Relaxed structures: amorphous Sb50Ge15Se35

A learned potential made each cell by melting and quenching, and DFT then relaxed it at 0 K.

A cell of the glass, with its volume free (15 Ge, 50 Sb and 35 Se atoms), relaxed in r2SCAN+rVV10:
100
Lattice="14.4298 0 0 0 14.4298 0 0 0 14.4298" pbc="T T T"
Sb 13.402 13.366 0.059
Sb 6.514 3.459 0.308
Se 2.712 11.235 0.295
Sb 3.837 4.769 0.448
Se 6.284 12.263 0.364
Se 2.073 1.57 0.76
Sb 12.056 6.347 0.835
Sb 10.687 13.108 1.059
Se 0.47 5.28 1.2
Ge 9.286 9.125 1.361
Ge 0.054 2.756 1.565
Sb 8.971 1.02 1.68
Sb 8.046 5.456 1.864
Sb 10.668 4.074 2.049
Se 6.88 8.945 1.993
Sb 11.716 10.401 2.172
Ge 7.113 13.617 2.244
Se 14.302 12.083 2.542
Sb 2.428 12.653 2.455
Se 3.923 6.125 2.686
Ge 1.571 5.978 3.214
Sb 4.813 2.519 3.353
Sb 12.356 7.777 3.37
Se 8.528 11.95 3.39
Se 9.638 7.742 3.478
Se 1.001 8.295 3.597
Se 7.318 3.344 3.743
Sb 11.324 0.563 3.838
Sb 5.346 14.212 4.196
Se 3.2 11.013 4.396
Sb 13.864 2.709 4.634
Se 11.238 4.616 4.668
Se 1.206 0.683 4.834
Sb 13.707 13.407 4.99
Se 6.306 6.852 5.147
Se 1.086 4.729 5.18
Sb 8.844 9.632 5.245
Sb 9.627 13.195 5.434
Ge 6.361 4.509 5.626
Se 7.278 0.618 5.709
Se 11.031 10.87 5.665
Sb 10.437 2.463 5.94
Se 4.38 3.309 5.907
Sb 0.138 8.623 6.129
Sb 1.462 11.26 6.321
Se 9.885 7.617 6.822
Sb 5.253 9.818 6.787
Se 7.148 11.559 7.086
Ge 7.579 6.898 7.191
Se 4.165 14.081 7.251
Sb 12.927 2.518 7.447
Sb 2.346 7.358 7.518
Se 12.781 14.328 7.513
Se 7.743 4.555 7.576
Ge 6.555 13.891 7.839
Se 6.482 8.378 8.647
Sb 3.408 11.082 8.618
Se 12.965 10.717 8.672
Sb 1.41 4.914 8.757
Sb 4.293 4.882 8.912
Sb 12.776 7.136 9.008
Se 1.451 1.367 9.138
Sb 10.438 8.8 9.233
Sb 10.777 4.962 9.334
Sb 9.588 12.75 9.274
Sb 0.229 13.496 9.307
Ge 3.647 0.43 9.442
Ge 4.681 2.543 10.027
Sb 2.949 8.624 10.018
Sb 10.6 0.901 10.093
Se 9.038 6.72 10.198
Sb 7.283 2.252 10.313
Ge 11.759 11.716 10.462
Se 6.313 10.84 10.949
Sb 5.748 6.399 11.248
Sb 0.628 9.71 11.351
Ge 8.061 12.447 11.416
Sb 12.79 14.016 11.408
Sb 3.934 12.991 11.483
Sb 1.296 5.328 11.632
Sb 14.095 2.856 11.691
Se 11.601 4.599 11.746
Sb 13.542 7.264 11.79
Ge 7.329 0.308 12.106
Ge 7.223 4.234 12.216
Sb 7.555 8.909 12.301
Sb 11.385 9.834 12.321
Se 1.577 13.645 12.287
Se 3.967 2.492 12.367
Ge 1.753 1.586 12.812
Sb 9.786 0.908 12.965
Sb 9.657 3.809 13.293
Se 4.231 6.881 13.364
Sb 9.164 11.164 13.569
Sb 5.203 0.12 13.683
Se 13.003 2.629 14.082
Se 9.438 7.123 14.347
Sb 0.99 9.291 14.27
Sb 5.545 9.433 14.327
Ge 13.083 10.663 14.268

A cell of the glass, with its volume free (15 Ge, 50 Sb and 35 Se atoms), relaxed in r2SCAN+rVV10:
100
Lattice="14.3709 0 0 0 14.3709 0 0 0 14.3709" pbc="T T T"
Sb 4.213 12.83 0.102
Sb 2.938 5.73 0.217
Se 4.06 2.327 0.311
Sb 5.757 10.158 0.293
Se 12.673 2.516 0.426
Ge 0.808 2.784 0.466
Sb 12.002 6.688 0.522
Ge 6.329 3.07 0.693
Se 10.003 4.845 1.041
Ge 1.643 12.674 1.053
Ge 8.125 6.277 1.342
Sb 10.757 9.184 1.283
Se 8.963 12.522 1.582
Sb 14.32 10.657 1.858
Se 12.311 13.4 1.962
Se 7.903 1.872 2.069
Se 6.215 5.002 2.113
Se 1.76 8.781 2.496
Se 5.034 13.38 2.535
Ge 7.338 13.98 2.579
Se 1.015 3.958 2.708
Se 1.63 14.325 2.87
Sb 13.674 6.95 3.031
Sb 6.862 10.086 2.952
Sb 8.956 8.037 3.189
Ge 13.701 0.244 3.508
Sb 5.044 7.928 3.541
Sb 12.96 2.938 3.741
Sb 3.219 2.959 3.8
Sb 11.057 6.018 4.276
Sb 12.545 9.28 4.37
Sb 2.638 11.413 4.426
Se 10.576 1.706 4.663
Se 3.254 5.401 4.716
Se 7.685 14.023 4.955
Se 6.68 6.834 5.32
Se 10.925 12.525 5.293
Sb 9.345 3.902 5.407
Se 3.775 9.282 5.45
Ge 13.304 13.02 5.407
Se 6.057 2.979 5.543
Sb 0.317 6.281 5.902
Sb 0.249 10.685 5.942
Sb 6.427 11.874 5.881
Sb 1.798 1.855 6.039
Ge 5.146 5.131 6.149
Sb 3.932 13.337 6.202
Sb 13.868 3.544 6.408
Sb 12.103 7.37 6.628
Ge 10.512 0.219 6.762
Se 9.142 9.709 6.889
Se 13.121 0.292 7.215
Ge 11.287 10.898 7.305
Sb 5.727 1.396 7.644
Sb 10.748 4.629 7.872
Se 5.481 8.721 7.975
Ge 3.354 2.559 8.086
Sb 2.936 9.106 8.364
Se 6.985 12.406 8.394
Sb 1.822 6.428 8.463
Sb 4.323 5.003 8.749
Sb 4.438 12.132 8.858
Sb 8.403 5.954 8.955
Sb 0.651 11.632 8.964
Se 10.668 12.418 9.235
Sb 9.255 8.758 9.316
Sb 11.131 2.264 9.51
Se 7.026 2.842 9.453
Sb 2.111 0.715 9.602
Sb 13.241 9.409 9.631
Se 0.384 3.769 9.657
Sb 12.905 13.608 9.714
Ge 12.932 5.368 10.047
Sb 8.679 0.921 10.129
Sb 6.459 8.413 10.335
Se 4.363 14.176 10.526
Sb 0.425 7.29 10.845
Sb 3.121 9.042 11.279
Se 5.393 10.573 11.413
Sb 1.739 11.56 11.724
Sb 1.18 2.382 11.769
Sb 9.108 5.626 11.793
Sb 11.492 3.865 11.855
Se 10.853 7.625 12.007
Sb 4.106 2.94 12.094
Se 4.058 5.557 12.245
Sb 13.388 10.816 12.166
Se 9.152 10.982 12.299
Se 11.256 13.822 12.687
Se 7.137 3.363 12.872
Sb 9.103 1.287 13.006
Se 6.961 13.978 13.081
Ge 9.344 8.895 13.424
Sb 7.108 7.441 13.538
Se 0.613 13.949 13.592
Se 0.592 5.062 13.725
Sb 14.173 8.787 13.983
Ge 7.729 11.913 13.972
Ge 12.769 0.206 14.311
Sb 2.69 8.639 14.357

A cell of the glass, with its volume free (15 Ge, 50 Sb and 35 Se atoms), relaxed in r2SCAN+rVV10:
100
Lattice="14.3616 0 0 0 14.3616 0 0 0 14.3616" pbc="T T T"
Sb 1.322 6.835 0.007
Ge 7.971 1.222 0.103
Sb 6.795 11.135 0.095
Se 12.838 12.51 0.113
Sb 4.632 3.966 0.169
Sb 8.862 5.754 0.51
Se 2.548 11.345 0.508
Sb 1.804 13.896 0.578
Sb 5.156 8.033 0.716
Ge 11.072 10.928 1.093
Se 2.31 2.684 1.169
Se 5.905 1.236 1.28
Se 9.586 2.641 1.281
Ge 12.033 14.279 1.456
Ge 4.546 12.211 1.798
Ge 13.063 7.226 2.035
Sb 0.957 4.682 2.156
Sb 6.519 5.911 2.242
Se 13.091 9.739 2.228
Sb 2.695 8.113 2.293
Se 10.691 6.578 2.636
Se 13.776 0.976 2.749
Sb 9.485 8.902 3.041
Se 3.121 5.69 3.195
Sb 8.389 12.17 3.294
Ge 10.424 13.887 3.332
Se 3.253 13.671 3.443
Se 5.153 10.525 3.498
Sb 1.456 11.785 3.965
Sb 8.124 3.567 4.145
Sb 6.77 0.03 4.207
Se 13.961 7.174 4.403
Sb 7.308 7.611 4.452
Ge 14.053 13.763 4.554
Ge 9.735 1.49 4.829
Se 11.942 12.659 4.791
Sb 0.968 3.152 4.95
Sb 13.125 9.649 4.864
Sb 12.571 4.172 5.008
Se 4.494 2.164 5.29
Sb 5.063 12.259 5.485
Sb 9.431 5.822 5.553
Sb 10.426 9.002 5.722
Ge 6.344 3.43 6.129
Se 5.246 5.594 6.109
Sb 2.556 8.349 6.073
Sb 9.092 11.599 6.144
Se 11.549 2.093 6.276
Se 8.25 0.381 6.369
Ge 0.2 1.02 6.41
Sb 2.336 11.168 6.675
Se 6.753 10.736 6.894
Se 2.254 14.185 6.938
Sb 1.725 5.026 7.025
Ge 13.432 4.911 7.432
Ge 3.738 1.55 7.493
Se 12.61 7.099 7.952
Sb 13.47 11.47 7.998
Sb 0.408 8.642 8.055
Sb 8.662 5.435 8.369
Sb 5.947 6.457 8.428
Sb 4.237 8.891 8.373
Se 11.927 13.883 8.479
Se 5.497 0.397 8.556
Sb 7.019 2.583 8.618
Se 11.147 10.471 8.856
Sb 13.937 1.103 9.08
Sb 2.542 3.256 9.121
Sb 12.235 3.428 9.341
Se 8.737 13.498 9.504
Sb 5.061 4.287 10.094
Sb 2.234 7.617 10.052
Ge 2.394 11.631 10.12
Sb 10.071 7.236 10.267
Se 14.304 11.661 10.441
Se 8.034 10.236 10.512
Sb 10.889 12.486 10.521
Se 14.148 4.461 10.817
Se 2.783 13.978 11.052
Se 13.385 8.124 11.223
Sb 7.489 7.876 11.463
Sb 7.155 13.827 11.536
Sb 5.913 11.201 11.634
Se 10.69 5.372 11.922
Se 10.64 1.394 12.122
Sb 8.135 2.463 12.07
Sb 2.778 9.626 12.078
Sb 0.518 0.085 12.298
Se 4.166 2.336 12.485
Ge 13.046 6.01 12.513
Sb 1.014 2.962 12.994
Se 7.062 4.799 13.024
Sb 3.908 6.381 13.012
Sb 0.181 9.322 13.197
Se 10.964 9.304 13.566
Sb 4.485 14.331 13.643
Sb 8.845 13.089 13.776
Sb 8.515 8.608 14.07
Ge 11.433 1.796 14.339
Se 13.07 3.528 14.354

A cell of the glass, with its volume free (15 Ge, 50 Sb and 35 Se atoms), relaxed in r2SCAN+rVV10:
100
Lattice="14.4722 0 0 0 14.4722 0 0 0 14.4722" pbc="T T T"
Sb 0.626 4.715 0.08
Ge 11.372 6.36 0.096
Se 6.692 8.799 0.345
Se 3.834 0.752 0.412
Ge 2.75 6.341 0.585
Sb 9.396 3.153 0.93
Sb 3.007 10.287 0.996
Se 4.487 4.642 1.117
Se 7.245 13.776 1.069
Sb 0.082 0.345 1.204
Sb 8.18 5.704 1.709
Ge 11.262 13.23 1.671
Sb 5.892 1.405 1.814
Se 9.887 9.5 1.812
Sb 5.7 10.428 2.131
Sb 13.974 9.922 2.534
Sb 0.586 3.252 2.618
Se 11.778 3.939 2.65
Sb 1.422 12.063 2.643
Ge 9.056 13.949 2.644
Sb 10.739 6.459 2.716
Sb 2.423 7.993 2.667
Se 12.767 0.043 3.1
Sb 5.259 7.8 3.28
Sb 11.413 11.062 3.321
Se 8.605 1.659 3.636
Sb 3.11 3.268 4.076
Sb 7.107 4.585 4.179
Se 5.068 0.087 4.325
Se 8.573 12.535 4.54
Se 2.958 11.239 4.65
Ge 6.146 12.214 4.599
Sb 10.764 2.675 4.718
Sb 14.349 5.232 4.658
Se 14.331 9.08 5.005
Se 8.69 8.286 5.074
Se 2.45 5.503 5.211
Ge 11.09 8.965 5.298
Se 9.356 4.709 5.5
Se 1.831 1.603 5.647
Se 14.467 12.888 5.814
Sb 6.223 1.745 6.034
Sb 4.807 8.428 6.023
Ge 1.117 10.809 6.075
Sb 14.102 2.854 6.356
Sb 7.253 9.907 6.443
Sb 5.816 5.801 6.664
Sb 12.746 7.124 6.95
Se 10.712 10.708 7.076
Sb 8.376 0.207 7.33
Sb 12.366 12.757 7.326
Sb 4.504 12.724 7.707
Se 11.674 4.901 7.843
Sb 4.255 2.519 8.072
Se 7.758 6.268 8.317
Se 8.545 2.63 8.423
Ge 1.276 10.07 8.384
Se 0.847 3.753 8.472
Ge 0.78 7.641 8.595
Sb 3.255 6.374 8.803
Sb 10.946 8.333 8.961
Sb 7.535 8.705 9.099
Ge 13.777 11.374 9.149
Sb 6.933 13.082 9.243
Ge 3.443 10.825 9.349
Sb 0.683 0.593 9.517
Sb 3.53 0.169 9.597
Sb 13.315 4.724 9.909
Sb 6.351 3.108 9.987
Sb 4.707 8.561 9.957
Se 10.476 13.969 10.041
Se 12.113 2.337 10.299
Sb 9.775 11.496 10.454
Sb 9.714 3.255 10.828
Sb 12.29 10.025 10.823
Se 0.122 12.849 10.843
Se 10.808 6.516 10.943
Se 0.279 7.813 11.003
Sb 6.399 0.543 11.356
Sb 2.164 5.728 11.432
Sb 2.847 11.909 11.779
Se 1.173 1.622 11.856
Sb 9.248 0.671 12.061
Se 4.199 3.673 12.107
Ge 13.637 2.971 12.483
Sb 6.938 10.1 12.563
Sb 3.796 7.596 12.901
Sb 1.583 9.468 12.912
Se 5.323 12.061 12.883
Sb 9.677 7.656 12.989
Sb 9.163 11.826 13.262
Se 10.928 4.207 13.515
Ge 6.004 4.918 13.461
Ge 11.992 13.479 13.668
Se 7.146 2.714 13.918
Sb 11.192 9.912 13.999
Ge 3.044 2.99 14.24
Se 12.577 1.419 14.281
Se 13.642 6.999 14.347
Se 14.188 12.474 14.44

A cell of the glass, with its volume free (15 Ge, 50 Sb and 35 Se atoms), relaxed in r2SCAN+rVV10:
100
Lattice="14.4178 0 0 0 14.4178 0 0 0 14.4178" pbc="T T T"
Se 13.641 4.39 0.172
Sb 10.393 6.798 0.286
Se 2.76 4.115 0.408
Sb 13.325 9.071 0.365
Se 6.472 11.993 0.414
Ge 1.442 0.983 0.467
Sb 7.055 3.843 0.514
Sb 5.131 9.719 0.836
Sb 0.115 13.123 0.835
Sb 4.783 5.677 1.09
Se 9.787 13.245 1.589
Sb 4.685 13.521 1.611
Sb 6.484 1.322 2.011
Sb 8.491 10.434 2.11
Sb 2.109 2.672 2.444
Sb 6.882 7.948 2.358
Ge 8.89 4.772 2.538
Sb 13.876 3.84 2.69
Sb 12.604 1.011 2.81
Se 0.045 6.774 2.826
Sb 2.073 8.584 2.909
Ge 11.823 12.643 2.925
Se 4.248 10.734 3.246
Sb 10.138 2.348 3.408
Se 10.582 9.463 3.609
Sb 8.509 14.402 3.585
Se 0.147 10.163 3.821
Ge 5.391 2.05 4.341
Se 4.338 4.216 4.31
Sb 1.114 12.477 4.55
Se 3.727 0.339 4.695
Se 11.37 6.176 4.742
Sb 5.431 8.872 4.741
Ge 9.217 7.512 4.843
Se 7.481 11.391 4.87
Se 8.221 4.501 4.991
Se 3.193 7.452 4.992
Ge 13.736 7.188 5.216
Se 10.922 12.892 5.296
Se 13.328 1.412 5.408
Ge 9.768 10.787 5.522
Sb 5.974 5.507 5.882
Se 14.294 4.87 6.13
Sb 10.958 2.217 6.232
Se 2.767 11.379 6.279
Sb 7.085 1.621 6.371
Ge 11.98 4.689 6.583
Sb 13.62 13.162 6.768
Ge 4.838 14.391 6.835
Ge 6.474 12.374 6.913
Sb 9.186 8.883 7.421
Sb 1.211 9.045 7.43
Sb 3.378 2.509 7.7
Se 1.102 0.108 7.995
Se 5.532 10.444 7.965
Ge 2.968 13.085 7.991
Sb 5.971 3.641 8.093
Se 13.736 10.751 8.054
Se 11.567 8.149 8.428
Sb 8.39 13.566 8.38
Se 8.999 5.194 8.794
Ge 11.335 5.69 8.774
Se 0.195 7.01 8.925
Se 3.999 6.069 9.095
Se 12.384 2.333 9.289
Sb 2.003 4.395 9.574
Sb 3.037 9.251 9.722
Sb 6.083 0.102 9.892
Sb 9.059 11.296 9.996
Se 12.148 13.004 10.066
Sb 9.908 1.819 10.174
Ge 3.055 11.895 10.175
Sb 6.447 10.089 10.437
Sb 3.106 1.876 10.499
Sb 8.123 7.113 10.451
Sb 12.711 4.507 10.835
Sb 5.687 5.452 10.995
Sb 13.244 10.808 11.012
Sb 10.918 8.906 11.054
Sb 0.811 8.165 11.206
Se 1.175 12.704 11.505
Sb 5.227 12.413 11.65
Ge 10.865 14.163 11.716
Se 7.196 1.416 11.847
Ge 10.4 3.642 12.077
Se 1.994 5.962 12.202
Se 9.1 12.617 12.302
Sb 5.023 2.763 12.547
Sb 12.505 7.113 12.74
Sb 8.644 5.508 12.855
Sb 4.278 7.093 12.905
Sb 14.363 2.384 13.121
Se 7.073 8.827 13.103
Sb 3.679 0.279 13.586
Se 12.43 11.198 13.594
Sb 2.226 11.887 13.76
Sb 9.461 9.439 13.92
Sb 12.228 0.578 13.988
Se 1.409 9.307 14.056
Se 10.345 2.494 14.165

A cell of the glass, with its volume free (15 Ge, 50 Sb and 35 Se atoms), relaxed in r2SCAN+rVV10:
100
Lattice="14.4228 0 0 0 14.4228 0 0 0 14.4228" pbc="T T T"
Se 3.487 9.454 0.112
Se 8.009 12.581 0.342
Sb 11.921 4.727 0.593
Sb 3.673 6.922 0.757
Sb 7.423 10.015 0.806
Sb 12.644 12.262 0.927
Sb 0.174 8.429 0.99
Se 6.268 6.866 1.151
Sb 1.457 3.876 1.322
Sb 13.369 2.513 1.639
Sb 5.042 1.483 1.717
Sb 8.049 3.673 1.741
Sb 12.195 7.163 2.107
Sb 1.267 13.903 2.051
Sb 3.597 11.8 2.344
Sb 10.525 11.202 2.543
Ge 2.526 1.768 2.575
Se 0.241 10.371 2.793
Se 5.913 10.605 2.797
Sb 9.755 1.723 2.95
Sb 9.184 6.048 3.022
Se 3.108 7.087 3.279
Sb 5.778 3.818 3.538
Sb 0.604 5.381 3.633
Sb 7.414 14.336 3.596
Se 13.756 14.276 3.732
Sb 6.562 6.875 3.822
Se 13.15 3.497 4.217
Se 4.342 13.547 4.28
Sb 12.115 9.605 4.427
Sb 2.092 9.52 4.494
Sb 10.848 13.176 4.674
Sb 8.079 9.878 4.765
Se 2.298 1.821 5.051
Ge 9.154 2.713 5.331
Ge 14.135 1.56 5.502
Sb 2.614 4.382 5.463
Ge 9.52 5.161 5.503
Sb 6.591 1.932 5.587
Sb 0.064 7.89 5.842
Sb 8.27 12.657 5.854
Se 10.125 8.804 6.034
Se 12.637 11.677 6.006
Se 1.632 11.995 6.044
Se 4.432 8.25 6.438
Sb 4.326 11.976 6.4
Se 11.638 5.632 6.506
Se 10.778 1.572 6.697
Ge 6.673 8.947 6.903
Sb 7.668 6.417 7.16
Se 1.137 4.259 7.623
Ge 1.395 6.657 7.841
Se 4.69 13.946 8.034
Sb 11.911 3.505 8.09
Sb 5.588 4.657 8.153
Sb 13.344 9.353 8.174
Ge 0.972 11.177 8.221
Ge 3.866 6.76 8.301
Se 9.95 12.072 8.75
Sb 12.708 13.719 8.691
Se 6.56 10.252 8.886
Se 2.938 10.051 8.975
Sb 9.714 6.792 9.136
Sb 8.718 14.412 9.094
Se 9.69 4.149 9.241
Ge 8.933 9.885 9.45
Se 0.38 0.683 9.502
Se 0.013 7.393 9.667
Ge 1.476 13.054 9.798
Ge 3.919 13.221 10.255
Sb 11.087 1.022 10.365
Se 4.106 7.312 10.594
Sb 12.371 11.567 10.611
Se 4.474 1.095 10.994
Sb 5.661 5.041 11.025
Se 7.615 2.721 11.065
Sb 7.689 7.055 11.196
Se 7.443 13.378 11.212
Sb 14.054 3.638 11.455
Sb 2.199 9.725 11.496
Se 2.236 4.006 11.628
Se 0.473 11.865 11.69
Sb 11.57 7.159 12.002
Se 8.822 10.078 11.97
Ge 9.895 3.128 12.113
Ge 4.113 11.568 12.239
Sb 11.491 13.61 12.604
Ge 9.128 12.346 12.666
Ge 3.078 2.104 12.769
Sb 6.918 1.021 12.913
Sb 5.674 9.475 12.959
Se 13.574 1.84 13.213
Sb 9.311 5.799 13.249
Sb 13.819 5.877 13.258
Sb 1.64 -0.001 13.586
Se 9.444 1.284 13.833
Se 12.998 10.092 13.991
Se 4.785 3.191 14.133
Sb 10.556 8.344 14.402
Sb 4.337 13.398 14.384
